Relaxed structures from a DFT study of randomly placed Si atoms on Zr sites in ZrN (Fm-3m); 12.0 per 100 lattice sites, or 24% of the Zr sites

They can include metastable forms, forms that only their symmetry keeps from distorting, and reference structures, such as a clean host or a free molecule. Many lattices were held, and may come from another functional. Learned potentials proposed many of the starting structures, and made any amorphous part.

A periodic cell (104 N, 25 Si and 79 Zr atoms), relaxed in PBEsol with the lattice free:
208
Lattice="6.7479 -9.0028 6.8216 -11.2903 -6.8077 -0.0305 4.4382 -6.7291 -11.2781" pbc="T T T"
Zr -4.498 -13.61 -9.066
Zr 4.532 -9.007 -9.1
N 4.485 -6.758 -9.059
Zr 2.217 -6.741 -9.132
Zr 2.038 -11.219 -9.034
N -2.331 -13.466 -8.869
Zr -0.166 -13.468 -8.878
Zr -2.273 -11.185 -8.882
N -2.356 -8.971 -8.919
Zr -0.085 -8.939 -8.855
N -4.587 -11.244 -8.799
N 2.224 -8.962 -8.84
N -0.133 -11.195 -8.162
Si -4.661 -11.585 -7.034
Si 2.345 -8.687 -7.041
Zr 4.49 -11.201 -6.865
N 2.258 -6.904 -6.866
Zr -4.648 -15.824 -6.778
Zr 2.118 -13.566 -6.756
Zr 6.619 -13.451 -6.843
N -4.575 -13.353 -6.771
N 4.133 -8.997 -6.794
Zr -2.47 -8.848 -6.757
N -4.594 -8.44 -6.804
Zr 4.468 -6.75 -6.844
N -0.034 -18.076 -6.665
Zr -0.107 -15.826 -6.65
N 2.124 -15.781 -6.687
N -0.1 -13.566 -6.683
Zr -2.29 -13.484 -6.659
N 2.232 -11.295 -6.674
N -6.418 -11.239 -6.724
N -2.949 -11.112 -6.656
N 4.397 -13.526 -6.62
N 0.608 -9.079 -6.643
Zr 2.27 -4.529 -6.584
Si 0.524 -10.879 -6.544
Si -2.721 -18.357 -6.424
Zr 0.132 -6.835 -6.418
N -2.38 -15.581 -6.342
N 8.84 -13.405 -6.166
N 6.731 -11.275 -6.09
Si -2.438 -6.215 -4.997
Si 6.363 -16.113 -4.857
Si -2.793 -11.183 -4.855
N -4.233 -6.651 -4.886
Si 4.346 -13.795 -4.834
N 0.144 -11.227 -4.805
N -2.276 -17.827 -4.744
Si -2.733 -16.128 -4.665
N -4.481 -15.726 -4.58
N 4.575 -15.621 -4.571
N -2.319 -9.499 -4.56
N -0.349 -20.29 -4.454
N 2.167 -18.093 -4.473
Zr -0.037 -17.994 -4.473
Zr 2.228 -15.821 -4.463
N 0.027 -15.715 -4.459
N 9.12 -15.656 -4.536
Si 9.215 -13.88 -4.506
N 2.598 -13.566 -4.497
Zr -4.664 -13.458 -4.481
Zr -0.038 -13.465 -4.527
N 6.079 -13.347 -4.529
N -2.307 -12.889 -4.525
Zr -6.81 -11.251 -4.501
N -4.518 -11.213 -4.462
N 4.503 -11.204 -4.498
Zr -4.591 -8.912 -4.483
Zr 4.48 -8.931 -4.488
N -0.878 -6.829 -4.463
N 4.124 -6.711 -4.502
Zr 2.131 -20.315 -4.395
Si 6.217 -11.544 -4.405
N -6.793 -9.026 -4.437
Zr -0.073 -9.035 -4.433
N 2.281 -8.909 -4.359
Zr 0.06 -4.529 -4.383
N 2.263 -4.432 -4.359
Zr 4.355 -18.086 -4.346
Zr 2.347 -11.27 -4.326
Si 2.281 -7.059 -4.221
N 6.763 -15.721 -3.161
Si 6.691 -13.94 -2.997
N 8.434 -13.487 -2.958
N -2.341 -15.778 -2.943
N 6.686 -11.191 -2.727
Zr -2.398 -18.051 -2.384
N 2.231 -6.754 -2.352
Zr -4.56 -15.777 -2.292
Zr -0.187 -15.842 -2.296
Zr -2.329 -13.506 -2.322
Zr -0.057 -11.254 -2.267
Zr -2.341 -9.047 -2.289
Zr -0.178 -6.861 -2.29
Zr -4.505 -6.716 -2.345
Zr -0.067 -20.305 -2.229
N -0.123 -18.081 -2.238
Zr 2.161 -17.948 -2.193
Zr 4.557 -15.773 -2.221
N -4.543 -13.533 -2.249
N 2.285 -11.949 -2.16
Zr -4.451 -11.328 -2.212
N -2.272 -11.271 -2.2
Zr 4.466 -11.254 -2.182
N -4.879 -9.029 -2.197
N -0.075 -9.039 -2.21
N 4.489 -9.009 -2.23
N -2.347 -6.776 -2.154
Zr 4.498 -6.782 -2.23
N -6.732 -6.202 -2.187
N -0.048 -4.621 -2.159
Zr -2.227 -4.524 -2.183
N 0.033 -13.567 -2.056
N 5.228 -13.6 -2.088
Zr 2.231 -9.055 -2.126
N -8.302 -8.926 -2.071
Zr 2.127 -4.364 -2.148
N 2.218 -15.406 -1.956
Si -6.604 -9.444 -1.993
Si -0.046 -2.109 -1.989
N -6.784 -11.243 -1.934
Si 1.839 -13.636 -1.843
Si 5.159 -13.564 -0.355
Si -6.641 -6.242 -0.388
Si -0.157 -13.536 -0.176
Si -8.353 -8.666 -0.222
N -6.729 -9.362 -0.119
N -8.268 -6.897 -0.063
N -0.091 -2.28 -0.137
Zr -0.088 -18.013 0.001
N -4.559 -15.827 0.022
Si 1.904 -15.62 0.021
N 4.523 -15.216 0.046
N 1.76 -13.695 -0.01
Zr -4.528 -13.579 0.008
N -1.988 -13.598 -0.004
N 4.524 -11.937 0.015
N -0.068 -11.647 0.002
Zr 2.248 -11.363 0.039
Si -6.589 -11.327 -0.027
N -4.748 -11.282 0.05
Zr 6.792 -11.261 -0.011
Zr -0.078 -9.058 0.036
N -2.325 -9.02 0.018
Zr -11.174 -6.86 -0.026
N -0.095 -6.816 0.017
N -4.949 -6.73 -0.046
N -2.294 -4.494 0.022
Zr -4.522 -4.434 -0.009
Zr -2.307 -2.265 0.015
N -2.315 -18.132 0.07
Zr -2.327 -15.88 0.09
N 0.058 -15.578 0.054
Zr -2.331 -11.321 0.066
N 2.193 -9.066 0.097
Zr -4.528 -8.986 0.077
Zr 4.489 -8.95 0.05
Zr 2.195 -6.814 0.088
Zr -2.373 -6.734 0.086
N 4.5 -6.585 0.058
N -6.802 -4.577 0.091
Zr -0.096 -4.537 0.063
N 6.817 -13.556 0.18
N 2.172 -4.6 0.171
N -8.942 -9.036 1.402
N -6.93 -11.258 1.715
Si 2.533 -4.012 1.855
Zr -0.078 -11.285 2.234
N 6.71 -11.3 2.176
N -0.059 -9.029 2.226
Zr -4.58 -15.826 2.275
N -2.29 -15.793 2.273
Zr -0.023 -15.784 2.309
Zr -2.378 -13.552 2.261
N -4.618 -13.538 2.293
Zr 2.171 -13.456 2.283
N -2.376 -11.294 2.296
Zr 4.496 -11.319 2.273
Zr -2.344 -9.055 2.299
Zr 2.237 -9.09 2.306
N -4.59 -9.027 2.33
N 4.478 -9.005 2.294
N -2.307 -6.763 2.318
Zr -0.026 -6.769 2.285
N 2.195 -6.798 2.262
Zr 4.415 -6.677 2.318
N -0.202 -4.55 2.259
Zr -2.302 -18.017 2.408
N 4.425 -13.558 2.369
Zr -4.681 -11.29 2.406
Zr -6.788 -9.014 2.425
N -0.09 -13.526 2.453
N 2.21 -11.254 2.827
Si -0.352 -13.506 4.221
Zr -0.088 -9.041 4.414
Zr -2.292 -15.776 4.525
N -2.121 -13.535 4.547
Si 1.808 -11.69 4.507
Zr -2.274 -11.268 4.546
N 4.883 -11.274 4.543
Zr 4.534 -9.035 4.529
Zr -4.494 -13.562 4.572
N 2.241 -13.385 4.56
N 0.017 -11.736 4.556
N 6.735 -9.184 4.568
N 2.216 -8.885 4.758
N 2.158 -11.138 6.198

A periodic cell (104 N, 25 Si and 79 Zr atoms), relaxed in PBEsol with the lattice free:
208
Lattice="-11.1718 -0.0394 -6.7703 -4.4601 9.0915 9.0647 4.4684 9.0051 -8.9743" pbc="T T T"
Si -4.846 8.48 -13.931
N -3.201 8.953 -13.526
N -6.392 9.075 -13.401
Si -4.524 10.824 -11.509
N -6.701 6.699 -11.386
Zr -2.278 8.954 -11.397
Zr -8.884 6.757 -11.275
Zr -4.467 6.707 -11.22
Zr -6.723 8.975 -11.199
N -0.039 9.022 -11.24
Zr -8.931 11.205 -11.188
N -6.296 11.208 -11.214
N -4.486 9.101 -10.91
Si -2.735 11.101 -9.394
N -2.286 9.407 -9.064
Zr -8.879 13.491 -9.128
Zr -9.013 4.537 -9.047
Si -2.392 6.579 -9.042
Zr -6.656 6.709 -8.989
N -8.933 6.766 -8.993
N -0.371 6.783 -9.011
Zr -8.981 8.973 -8.958
N -6.449 8.99 -8.957
Si -4.542 9.037 -8.997
Zr -0.038 9.022 -9.019
N 2.92 8.967 -8.996
N -6.102 4.491 -8.891
N -4.283 7.128 -8.947
N -4.42 11.031 -8.914
N -8.938 11.239 -8.946
Zr -6.676 11.292 -8.936
N -6.698 13.573 -8.589
N -2.439 6.855 -7.228
Si -9.003 15.699 -7.161
N -4.425 8.946 -7.092
Si -0.351 11.196 -7.064
Si -4.312 7.114 -6.934
Zr -8.885 2.389 -6.771
N -8.858 4.518 -6.789
Zr -2.222 4.488 -6.816
N -6.233 6.771 -6.769
N 2.827 6.83 -6.819
Zr -0.105 6.868 -6.79
Zr 2.273 9.002 -6.789
Zr -2.23 9.116 -6.803
N 0.029 9.446 -6.768
Zr -2.128 13.573 -6.791
N -8.88 13.841 -6.78
N -7.069 15.716 -6.753
N -6.67 2.248 -6.708
N -11.067 2.309 -6.721
N -4.372 4.436 -6.684
Zr -11.042 4.57 -6.744
Zr -8.785 6.752 -6.681
N -8.98 9.037 -6.689
Zr -6.673 8.997 -6.706
Zr -8.907 11.245 -6.713
N -11.176 11.308 -6.687
N -6.663 11.311 -6.693
Zr -4.436 11.305 -6.662
N -2.09 11.298 -6.677
N 2.388 11.335 -6.708
N -4.416 13.518 -6.712
Si -7.005 13.847 -6.743
Zr -6.603 4.509 -6.65
N 0.117 12.842 -6.623
N -11.219 6.74 -5.931
N -4.077 6.707 -5.078
Si -4.211 4.92 -4.992
N -6.73 13.606 -4.931
Zr -11.055 2.22 -4.555
N -0.776 6.894 -4.624
N -4.395 2.197 -4.476
Zr -6.642 2.257 -4.49
N -2.531 4.504 -4.503
Zr -0.075 4.624 -4.547
Zr -6.599 6.782 -4.471
N -6.164 8.979 -4.498
N -2.709 8.951 -4.461
N 2.233 9.025 -4.491
Zr 0.057 9.068 -4.506
N -8.943 11.347 -4.495
Zr -6.701 11.335 -4.478
Zr -11.168 11.442 -4.485
Zr -4.511 13.535 -4.479
Zr -0.005 13.492 -4.497
N -4.504 15.75 -4.455
N -9.377 15.853 -4.456
N -10.549 4.58 -4.404
N -5.827 4.622 -4.444
N -8.944 6.879 -4.447
Zr -8.94 9.119 -4.42
N -4.434 11.121 -4.424
Zr -2.203 11.318 -4.372
N 0.033 11.261 -4.351
Zr -8.893 13.563 -4.373
N -11.163 13.754 -4.434
Zr -6.766 15.837 -4.405
N -8.915 2.394 -4.26
Si -10.619 6.375 -4.299
Si -2.5 7.16 -4.295
N -11.173 9.207 -4.308
N -2.245 13.528 -4.326
Si -4.463 9.354 -4.074
Si -11.129 15.513 -4.113
Si -8.83 4.203 -3.999
N -11.098 6.696 -2.598
N -2.46 6.807 -2.567
Si -11.295 9.359 -2.523
Zr -6.69 4.545 -2.397
Zr -0.065 6.784 -2.407
Zr -4.379 2.204 -2.307
N -2.217 2.259 -2.272
Zr -2.273 4.546 -2.297
N -0.018 4.575 -2.264
Zr -13.346 6.657 -2.265
N -4.468 9.042 -2.296
N -13.123 9.052 -2.253
Zr -6.699 13.594 -2.253
Si -0.282 15.404 -2.322
N -7.199 2.196 -2.205
Zr 0.045 2.352 -2.194
Zr -11.105 4.463 -2.159
N -8.915 4.53 -2.199
N -6.532 6.788 -2.187
Zr -8.826 6.866 -2.208
N -0.013 9.023 -2.176
N -9.482 9.092 -2.197
Zr -6.65 9.065 -2.189
N -11.408 11.18 -2.191
Zr -8.914 11.305 -2.248
N -4.24 13.626 -2.193
N -0.074 13.643 -2.218
N -2.088 15.564 -2.2
Zr -4.505 15.878 -2.176
Zr -0.024 11.275 -2.127
Zr -4.477 11.382 -2.138
N -2.22 11.699 -2.144
Zr -11.113 13.53 -2.12
Si -2.399 13.573 -2.124
Zr -2.253 9.008 -2.037
N -8.878 13.566 -1.939
N -6.721 15.866 -1.857
N -4.446 4.399 -1.763
N -6.722 11.356 -1.836
Zr -4.452 6.671 -1.626
N 0.114 15.81 -0.563
Si 0.083 17.607 -0.461
N -2.254 13.662 -0.198
N -6.723 3.767 -0.087
Si -4.963 4.093 -0.104
Zr -11.147 6.783 -0.115
N -13.364 11.358 -0.131
Si -8.797 13.267 -0.13
Zr -2.065 2.233 0.004
N -13.39 6.789 0.048
N -8.962 6.838 0.043
N -2.375 8.087 0.036
Zr -13.292 9.116 -0.049
Zr -9.032 9.071 0.043
Zr -0.026 13.561 0.048
N -7.025 13.845 0.034
Zr -8.893 4.575 0.051
Zr -6.778 6.992 0.094
N -11.187 9.032 0.138
Zr -0.077 9.041 0.137
Zr -4.394 9.219 0.111
N -6.721 9.317 0.083
Si -6.699 11.123 0.051
Zr -11.155 11.321 0.122
N -4.815 11.434 0.074
N -8.66 11.484 0.08
Zr -2.252 11.466 0.097
Zr -4.48 13.666 0.076
Zr -2.294 15.887 0.093
N -4.412 2.398 0.157
N -4.981 5.748 0.462
N -2.016 4.719 0.798
Si -1.835 6.551 0.798
N -6.71 11.381 2.048
Si -2.601 4.012 2.319
Zr -8.938 6.775 2.291
Zr -4.533 6.849 2.279
N -6.777 6.858 2.309
N -13.774 8.546 2.287
N -8.975 9.044 2.305
Zr -6.696 9.108 2.34
Zr -2.262 9.113 2.258
Zr -4.437 11.389 2.311
N -4.524 13.674 2.31
Zr -2.308 13.685 2.317
N -2.379 6.907 2.397
Zr -11.212 9.087 2.425
N -4.471 9.098 2.353
Zr -8.941 11.269 2.412
N -2.211 11.414 2.614
N -2.18 4.478 4.049
Zr -6.73 6.761 4.509
Si -2.264 11.563 4.499
N -2.24 13.399 4.541
Zr -8.835 9.006 4.58
N -6.637 9.039 4.603
Zr -4.415 9.071 4.572
Zr -6.686 11.322 4.577
N -4.149 11.346 4.592
N -4.456 6.801 4.891
Zr -6.696 9.133 6.837
N -4.388 9.131 6.85

A periodic cell (104 N, 25 Si and 79 Zr atoms), relaxed in PBEsol with the lattice free:
208
Lattice="-0.0389 -9.0139 8.9575 -4.5593 9.0615 9.0241 -13.4708 -2.2451 -2.1728" pbc="T T T"
Zr -13.484 -2.206 -2.132
N -13.467 -2.163 0.139
Zr -11.202 -2.161 0.149
N -8.969 -2.135 0.092
Zr -4.529 0.038 0.061
Zr -9.023 0.076 0.137
Zr -13.429 -4.451 0.151
Si -7.276 -2.554 0.194
N -11.262 0.055 0.217
N -6.678 -2.31 1.876
Zr -6.755 -0.056 2.2
N -4.511 -0.006 2.235
Zr -4.469 -2.293 2.259
N -2.194 -2.218 2.337
Zr -2.268 0.05 2.262
N -7.209 2.188 2.339
N -13.459 -4.438 2.407
Zr -11.187 -4.398 2.421
Zr -13.517 -2.158 2.42
N -9.014 -0.273 2.38
N -13.521 0.089 2.382
Zr -11.29 0.097 2.43
N -10.802 2.226 2.365
Zr -13.459 -6.721 2.455
N -11.161 -2.108 2.457
Zr -13.47 2.348 2.47
Si -9.004 2.427 2.613
Si -9.284 -2.018 2.821
N -4.535 2.286 4.013
N -8.99 -6.728 4.389
Zr -4.535 0.006 4.425
N -8.981 1.978 4.442
Zr -8.984 -4.507 4.466
Zr -4.482 -4.513 4.535
N -4.539 -2.26 4.478
Zr -6.763 -2.212 4.46
N -2.299 0.069 4.534
Zr -6.673 2.321 4.514
Zr -2.277 2.31 4.53
Zr -11.235 -6.756 4.553
N -11.274 -4.451 4.603
N -2.228 -4.529 4.558
Zr -2.281 -2.231 4.581
N -9.1 -1.608 4.612
Zr -13.607 0.096 4.639
N -6.875 0.062 4.595
Zr -15.763 2.317 4.616
Zr -11.303 2.332 4.625
N -6.781 4.523 4.561
Zr -9.025 4.572 4.648
N -6.724 -4.618 4.68
Zr -13.503 -4.473 4.703
N -13.55 -2.196 4.686
Zr -11.321 -2.15 4.774
Si -8.684 0.154 4.8
N -13.524 -6.794 4.952
N -13.52 2.364 4.982
N -11.376 0.128 5.111
Si -10.945 -9.096 6.499
Si -6.741 -4.917 6.468
N -2.25 -7.263 6.606
Si -4.074 -7.17 6.577
N -8.615 0.182 6.618
N -13.609 -8.993 6.722
N -9.175 -9.037 6.743
Si -13.153 -7.301 6.66
Zr -9.054 -6.75 6.716
N -6.788 -6.679 6.746
N -8.504 -4.472 6.731
Zr -4.616 -2.161 6.68
N -6.738 -1.773 6.679
N -4.777 0.296 6.714
Zr -6.835 -9.022 6.812
N -11.353 -7.321 6.798
Zr -2.261 -4.529 6.771
Zr -11.151 -4.448 6.78
N -13.291 -4.322 6.825
Zr -8.924 -2.223 6.764
Si -6.723 0.096 6.818
N -6.583 2.217 6.773
N -2.629 2.268 6.77
Zr -9.011 2.427 6.808
Si -13.737 2.672 6.812
N -4.553 4.223 6.774
N -13.544 4.467 6.753
Zr -11.298 4.604 6.806
Zr -6.767 4.596 6.793
Zr -4.531 6.765 6.809
N -5.05 -4.383 6.856
Zr -13.564 -2.206 6.896
Zr -2.311 0.019 6.872
Zr -15.783 0.117 6.878
N -13.469 0.164 6.922
Si -11.718 0.486 6.883
N -11.352 2.251 6.854
N -15.581 2.403 6.864
Zr -15.769 4.672 6.858
N -9.031 4.658 6.871
Zr -13.497 6.766 6.869
Zr -9.084 6.841 6.931
N -11.213 -2.242 7.044
Si -4.557 2.314 6.988
N -15.795 -2.116 7.081
N -2.322 -2.303 7.281
N -11.324 6.787 7.449
N -13.63 -6.764 8.234
Si -4.805 -4.961 8.569
N -2.289 -9.008 8.684
N -6.808 0.051 8.744
N -11.331 0.166 8.669
N -13.528 2.487 8.655
Si -11.24 -2.429 8.82
N -4.539 2.341 8.784
Zr -2.47 -6.772 8.856
Zr -13.476 -4.653 8.895
N -3.082 -4.437 8.922
Si -2.924 -2.656 8.919
Zr -6.767 -2.242 8.942
N -4.59 -2.157 8.937
Zr -9.055 0.168 8.868
N -6.815 -8.963 8.985
N -9.083 -6.755 9.001
Zr -8.98 -4.547 8.961
N -6.531 -4.538 9.015
Zr -4.596 0.112 8.972
Zr -6.779 2.315 9.03
Zr -4.524 4.615 9.001
Zr -13.516 -8.909 9.094
Zr -6.923 -6.756 9.062
Zr -11.302 -6.741 9.067
N -11.233 -4.248 9.067
N -13.08 -2.277 9.087
N -9.296 -2.189 9.073
N -16.079 0.233 9.068
Zr -15.79 2.409 9.134
Zr -11.255 2.366 9.102
N -9.034 2.354 9.05
Zr -8.938 4.583 9.073
N -6.764 4.574 9.063
N -15.316 4.652 9.135
N -11.864 4.674 9.132
N -8.933 6.845 9.083
Zr -6.705 6.857 9.053
N -4.519 6.857 9.097
Zr -13.588 0.218 9.163
Si -13.589 4.146 9.385
N -4.686 -6.62 9.512
N -15.684 -2.211 10.343
Si -13.971 -2.403 10.619
N -2.423 -2.207 10.611
Si -9.039 -1.86 10.821
Si -2.696 -0.432 10.902
N -14.015 -4.152 11.15
N -9.061 -0.102 11.127
N -4.437 -0.099 11.142
N -2.47 -6.672 11.189
Si -4.269 -6.342 11.237
Zr -2.282 -4.431 11.166
N -7.313 -2.278 11.167
Zr -4.79 -2.348 11.167
N -13.497 -0.852 11.244
Zr -11.392 0.046 11.157
Zr -6.719 0.019 11.196
N -6.206 2.279 11.195
N -13.532 3.864 11.16
N -15.744 -6.456 11.27
N -9.051 -4.81 11.329
N -4.557 -4.585 11.307
Zr -11.197 -4.51 11.29
Zr -6.865 -4.494 11.279
N -10.685 -2.262 11.333
Zr -15.685 0.002 11.282
N -11.142 2.262 11.305
Zr -8.971 2.252 11.286
N -4.526 4.431 11.317
N -9.057 4.511 11.323
N -15.748 2.362 11.368
Zr -11.298 4.473 11.376
Zr -6.781 4.551 11.353
Si -4.423 2.614 11.522
Si -15.809 -4.668 11.551
Si -13.858 2.135 11.568
Si -10.783 -2.164 13.096
N -15.773 -4.43 13.338
N -4.464 2.3 13.289
Zr -6.83 -2.246 13.441
N -4.153 -2.228 13.395
Zr -13.498 -0.123 13.376
Zr -8.979 0.028 13.443
Zr -4.462 -0.025 13.384
Zr -6.737 2.227 13.419
Zr -13.501 -4.363 13.459
Zr -4.569 -4.439 13.516
N -11.297 -3.822 13.516
N -11.239 -0.436 13.456
Zr -11.282 2.115 13.483
Zr -15.849 -2.236 13.639
N -9.081 -2.218 13.594
N -6.729 -0.022 13.645
N -13.73 -2.232 13.714
N -15.769 0.019 13.736
N -9.012 2.262 13.831
Zr -4.572 2.223 15.624
N -6.844 -1.948 15.736
Si -6.586 -0.082 15.711
N -4.767 -0.016 15.714
N -9.092 0.134 15.696
N -15.808 -1.818 15.848
